Relaxed crystal structures

MnAlNbO5 (P-1), relaxed in r2SCAN+U:
{"group": "P-1", "cell": {"a": 5.527, "b": 5.569, "c": 7.513, "alpha": 108.17, "beta": 108.41, "gamma": 98}, "sites": [["Mn", "2i", 0.7639, 0.1257, 0.2486], ["Nb", "1e", 0.5, 0.5, 0], ["Nb", "1h", 0.5, 0.5, 0.5], ["Al", "2i", 0.8105, 0.1285, 0.7419], ["O", "2i", 0.5757, 0.4327, 0.2525], ["O", "2i", 0.1475, 0.2686, 0.8892], ["O", "2i", 0.8266, 0.7993, 0.65], ["O", "2i", 0.2946, 0.7544, 0.4546], ["O", "2i", 0.3863, 0.8255, 0.1119]]}

MgTi2O5 (Cmcm), no spin, relaxed in r2SCAN+U:
{"group": "Cmcm", "cell": {"a": 3.737, "b": 9.737, "c": 10.021}, "sites": [["Mg", "4c", 0, 0.1953, 0.25], ["Ti", "8f", 0, 0.1332, 0.567], ["O", "4c", 0, 0.7826, 0.25], ["O", "8f", 0, 0.0466, 0.1127], ["O", "8f", 0, 0.3132, 0.0623]]}

MnTiGeO5 (Pnma), relaxed in r2SCAN+U:
{"group": "Pnma", "cell": {"a": 7.764, "b": 6.624, "c": 7.717}, "sites": [["Mn", "4b", 0, 0, 0.5], ["Ti", "4c", 0.1655, 0.25, 0.2121], ["Ge", "4c", 0.8747, 0.25, 0.8775], ["O", "4c", 0.6894, 0.25, 0.0084], ["O", "4c", 0.0628, 0.25, 0.9993], ["O", "8d", 0.1281, 0.5391, 0.2587], ["O", "4c", 0.3859, 0.25, 0.1496]]}

MnSnGeO5 (Pnma), relaxed in r2SCAN+U:
{"group": "Pnma", "cell": {"a": 7.661, "b": 6.784, "c": 7.957}, "sites": [["Mn", "4b", 0, 0, 0.5], ["Sn", "4c", 0.1481, 0.25, 0.2213], ["Ge", "4c", 0.8798, 0.25, 0.8738], ["O", "4c", 0.6931, 0.25, 0.0048], ["O", "4c", 0.0736, 0.25, 0.9835], ["O", "8d", 0.1303, 0.5475, 0.2633], ["O", "4c", 0.4015, 0.25, 0.1541]]}

MnSnGeO5 (P-1), relaxed in r2SCAN+U:
{"group": "P-1", "cell": {"a": 5.592, "b": 5.702, "c": 7.411, "alpha": 107.13, "beta": 107.37, "gamma": 98.89}, "sites": [["Mn", "2i", 0.7656, 0.1315, 0.2385], ["Sn", "1e", 0.5, 0.5, 0], ["Sn", "1h", 0.5, 0.5, 0.5], ["Ge", "2i", 0.8189, 0.1304, 0.7439], ["O", "2i", 0.5979, 0.4279, 0.2544], ["O", "2i", 0.1489, 0.2362, 0.8977], ["O", "2i", 0.8234, 0.8098, 0.6469], ["O", "2i", 0.2734, 0.7509, 0.4511], ["O", "2i", 0.3776, 0.8285, 0.1081]]}

MnTiGeO5 (P-1), relaxed in r2SCAN+U:
{"group": "P-1", "cell": {"a": 7.668, "b": 8.48, "c": 6.143, "alpha": 91.95, "beta": 102.22, "gamma": 105.47}, "sites": [["Mn", "2i", 0.3564, 0.693, 0.4522], ["Ti", "2i", 0.2952, 0.6938, 0.9321], ["Mn", "2i", 0.0977, 0.3779, 0.6108], ["Ti", "2i", 0.1173, 0.9141, 0.1718], ["Ge", "2i", 0.2883, 0.0615, 0.7164], ["Ge", "2i", 0.2883, 0.3311, 0.1698], ["O", "2i", 0.1076, 0.1412, 0.1103], ["O", "2i", 0.1408, 0.7021, 0.152], ["O", "2i", 0.27, 0.4603, 0.955], ["O", "2i", 0.2774, 0.9309, 0.9344], ["O", "2i", 0.0896, 0.1351, 0.6804], ["O", "2i", 0.1401, 0.643, 0.6537], ["O", "2i", 0.2886, 0.4332, 0.4171], ["O", "2i", 0.2849, 0.964, 0.4569], ["O", "2i", 0.494, 0.2698, 0.2143], ["O", "2i", 0.4895, 0.2251, 0.7817]]}

MnTiGeO5 (Pnnm), relaxed in r2SCAN+U:
{"group": "Pnnm", "cell": {"a": 8.458, "b": 8.525, "c": 5.984}, "sites": [["Ti", "4e", 0, 0, 0.2355], ["Mn", "4g", 0.36, 0.1319, 0.5], ["Ge", "4g", 0.234, 0.2502, 0], ["O", "4g", 0.422, 0.3747, 0.5], ["O", "4g", 0.4149, 0.3634, 0], ["O", "4g", 0.0977, 0.3963, 0], ["O", "8h", 0.2024, 0.1268, 0.2338]]}
